Relaxed structures: Ba2ReH7

Biaxial strain was applied to Ba2ReH7 in the (001) plane. Positive strain is tensile. Indices refer to the conventional cell of the ordered crystal (Cm). The atoms and the rest of the lattice relaxed, so that the only stress is the imposed one.

Ba2ReH7 (Cm), relaxed in vdW-DF3-opt2 (Quantum ESPRESSO):
{"group": "Cm", "cell": {"a": 8.014, "b": 8.674, "c": 5.706, "beta": 134.5}, "sites": [["Ba", "4b", 0.0012, 0.2494, 0.0003], ["H", "2a", 0.2095, 0, 0.2912], ["H", "2a", 0.219, 0.5, 0.4954], ["H", "2a", 0.2586, 0.5, 0.9228], ["H", "2a", 0.3282, 0, 0.0743], ["H", "2a", 0.4345, 0, 0.7287], ["H", "4b", 0.4985, 0.2076, 0.5007], ["Re", "2a", 0.4975, 0, 0.5009]]}

Ba2ReH7 (Cm), -1.6% biaxial strain in the (001) plane, relaxed in r2SCAN (our DFT code):
{"group": "Cm", "cell": {"a": 7.967, "b": 8.557, "c": 5.753, "beta": 133.81}, "sites": [["Ba", "4b", 0.0033, 0.25, 0.0015], ["H", "2a", 0.2116, 0, 0.2899], ["H", "2a", 0.2214, 0.5, 0.5013], ["H", "2a", 0.251, 0.5, 0.9149], ["H", "2a", 0.3372, 0, 0.0879], ["H", "2a", 0.4239, 0, 0.7139], ["H", "4b", 0.4987, 0.2089, 0.5015], ["Re", "2a", 0.4975, 0, 0.5015]]}

Ba2ReH7 (Cm), -0.8% biaxial strain in the (001) plane, relaxed in r2SCAN (our DFT code):
{"group": "Cm", "cell": {"a": 8.032, "b": 8.627, "c": 5.75, "beta": 134.16}, "sites": [["Ba", "4b", 0.0015, 0.2493, 0.0001], ["H", "2a", 0.213, 0, 0.2971], ["H", "2a", 0.215, 0.5, 0.4927], ["H", "2a", 0.2549, 0.5, 0.9126], ["H", "2a", 0.3309, 0, 0.0823], ["H", "2a", 0.4372, 0, 0.7286], ["H", "4b", 0.4978, 0.2074, 0.5006], ["Re", "2a", 0.497, 0, 0.5008]]}

Ba2ReH7 (Cm), +0.8% biaxial strain in the (001) plane, relaxed in r2SCAN (our DFT code):
{"group": "Cm", "cell": {"a": 8.152, "b": 8.766, "c": 5.764, "beta": 134.93}, "sites": [["Ba", "4b", 0.0005, 0.2496, 0.0013], ["H", "2a", 0.0593, 0.5, 0.8505], ["H", "2a", 0.1672, 0.5, 0.4145], ["H", "2a", 0.2426, 0, 0.4026], ["H", "2a", 0.2873, 0, 0.0704], ["H", "2a", 0.2878, 0.5, 0.862], ["H", "4b", 0.0026, 0.2957, 0.5062], ["Re", "2a", 0.003, 0.5, 0.5072]]}

Ba2ReH7 (Cm), +0.8% biaxial strain in the (001) plane, relaxed in PBEsol (our DFT code):
{"group": "Cm", "cell": {"a": 8.022, "b": 8.714, "c": 5.675, "beta": 134.9}, "sites": [["Ba", "4b", 0.4998, 0.2506, 0.9999], ["H", "2a", 0.0615, 0.5, 0.2662], ["H", "2a", 0.1713, 0.5, 0.9269], ["H", "2a", 0.2391, 0, 0.0764], ["H", "2a", 0.2839, 0, 0.5052], ["H", "2a", 0.2914, 0.5, 0.7123], ["H", "4b", 0.002, 0.295, 0.4993], ["Re", "2a", 0.0026, 0.5, 0.4991]]}

Ba2ReH7 (Cm), +0.8% biaxial strain in the (001) plane, relaxed in vdW-DF3-opt2 (Quantum ESPRESSO):
{"group": "Cm", "cell": {"a": 8.079, "b": 8.743, "c": 5.71, "beta": 134.92}, "sites": [["Ba", "4b", 0.4999, 0.2506, 0], ["H", "2a", 0.2095, 0, 0.2888], ["H", "2a", 0.2165, 0.5, 0.4944], ["H", "2a", 0.2607, 0.5, 0.9242], ["H", "2a", 0.3273, 0, 0.0719], ["H", "2a", 0.4395, 0, 0.7341], ["H", "4b", 0.4981, 0.2061, 0.5006], ["Re", "2a", 0.4974, 0, 0.5009]]}

Ba2ReH7 (Cm), +1.6% biaxial strain in the (001) plane, relaxed in r2SCAN (our DFT code):
{"group": "Cm", "cell": {"a": 8.104, "b": 8.836, "c": 5.771, "beta": 134.54}, "sites": [["Ba", "4b", 0.4985, 0.2504, 0.9967], ["H", "2a", 0.211, 0.5, 0.9258], ["H", "2a", 0.212, 0, 0.1416], ["H", "2a", 0.2589, 0.5, 0.5985], ["H", "2a", 0.3331, 0, 0.5875], ["H", "2a", 0.4435, 0, 0.1521], ["H", "4b", 0.4971, 0.2029, 0.4932], ["Re", "2a", 0.4969, 0, 0.4926]]}

Ba2ReH7 (Cm), +1.6% biaxial strain in the (001) plane, relaxed in PBEsol (our DFT code):
{"group": "Cm", "cell": {"a": 7.99, "b": 8.783, "c": 5.68, "beta": 134.62}, "sites": [["Ba", "4b", 0.499, 0.2506, 0.9982], ["H", "2a", 0.2086, 0, 0.1318], ["H", "2a", 0.2135, 0.5, 0.9335], ["H", "2a", 0.2629, 0.5, 0.6011], ["H", "2a", 0.3278, 0, 0.5848], ["H", "2a", 0.4436, 0, 0.1478], ["H", "4b", 0.4976, 0.2035, 0.4945], ["Re", "2a", 0.4972, 0, 0.4936]]}

Ba2ReH7 (Cm), +1.6% biaxial strain in the (001) plane, relaxed in vdW-DF3-opt2 (Quantum ESPRESSO):
{"group": "Cm", "cell": {"a": 8.037, "b": 8.813, "c": 5.715, "beta": 134.56}, "sites": [["Ba", "4b", 0.0014, 0.2493, 0.0023], ["H", "2a", 0.055, 0.5, 0.8502], ["H", "2a", 0.174, 0.5, 0.4173], ["H", "2a", 0.2372, 0, 0.3995], ["H", "2a", 0.2864, 0, 0.0655], ["H", "2a", 0.2904, 0.5, 0.8681], ["H", "4b", 0.0024, 0.2954, 0.5053], ["Re", "2a", 0.0028, 0.5, 0.5064]]}

Ba2ReH7 (Cm), +1.6% biaxial strain in the (001) plane, other dimensions held, relaxed in r2SCAN (our DFT code):
{"group": "Cm", "cell": {"a": 8.202, "b": 8.836, "c": 5.806, "beta": 134.89}, "sites": [["Ba", "4b", 0.4987, 0.2504, 0.9973], ["H", "2a", 0.2097, 0.5, 0.9253], ["H", "2a", 0.213, 0, 0.1392], ["H", "2a", 0.2573, 0.5, 0.6012], ["H", "2a", 0.3343, 0, 0.5858], ["H", "2a", 0.4442, 0, 0.1535], ["H", "4b", 0.497, 0.2029, 0.493], ["Re", "2a", 0.4967, 0, 0.4923]]}

Ba2ReH7 (Cm), +1.6% biaxial strain in the (001) plane, other dimensions held, relaxed in PBEsol (our DFT code):
{"group": "Cm", "cell": {"a": 8.086, "b": 8.783, "c": 5.715, "beta": 134.94}, "sites": [["Ba", "4b", 0.4994, 0.2505, 0.0002], ["H", "2a", 0.2093, 0, 0.2863], ["H", "2a", 0.2136, 0.5, 0.4942], ["H", "2a", 0.2604, 0.5, 0.9198], ["H", "2a", 0.3313, 0, 0.0765], ["H", "2a", 0.4411, 0, 0.7359], ["H", "4b", 0.4975, 0.2036, 0.5008], ["Re", "2a", 0.4971, 0, 0.5009]]}

Ba2ReH7 (Cm), +1.6% biaxial strain in the (001) plane, other dimensions held, relaxed in vdW-DF3-opt2 (Quantum ESPRESSO):
{"group": "Cm", "cell": {"a": 8.14, "b": 8.813, "c": 5.753, "beta": 134.95}, "sites": [["Ba", "4b", 0.0009, 0.2494, 0.0017], ["H", "2a", 0.0574, 0.5, 0.8514], ["H", "2a", 0.1707, 0.5, 0.4164], ["H", "2a", 0.2396, 0, 0.3993], ["H", "2a", 0.2863, 0, 0.0659], ["H", "2a", 0.2898, 0.5, 0.8679], ["H", "4b", 0.0025, 0.2952, 0.5056], ["Re", "2a", 0.0029, 0.5, 0.5067]]}
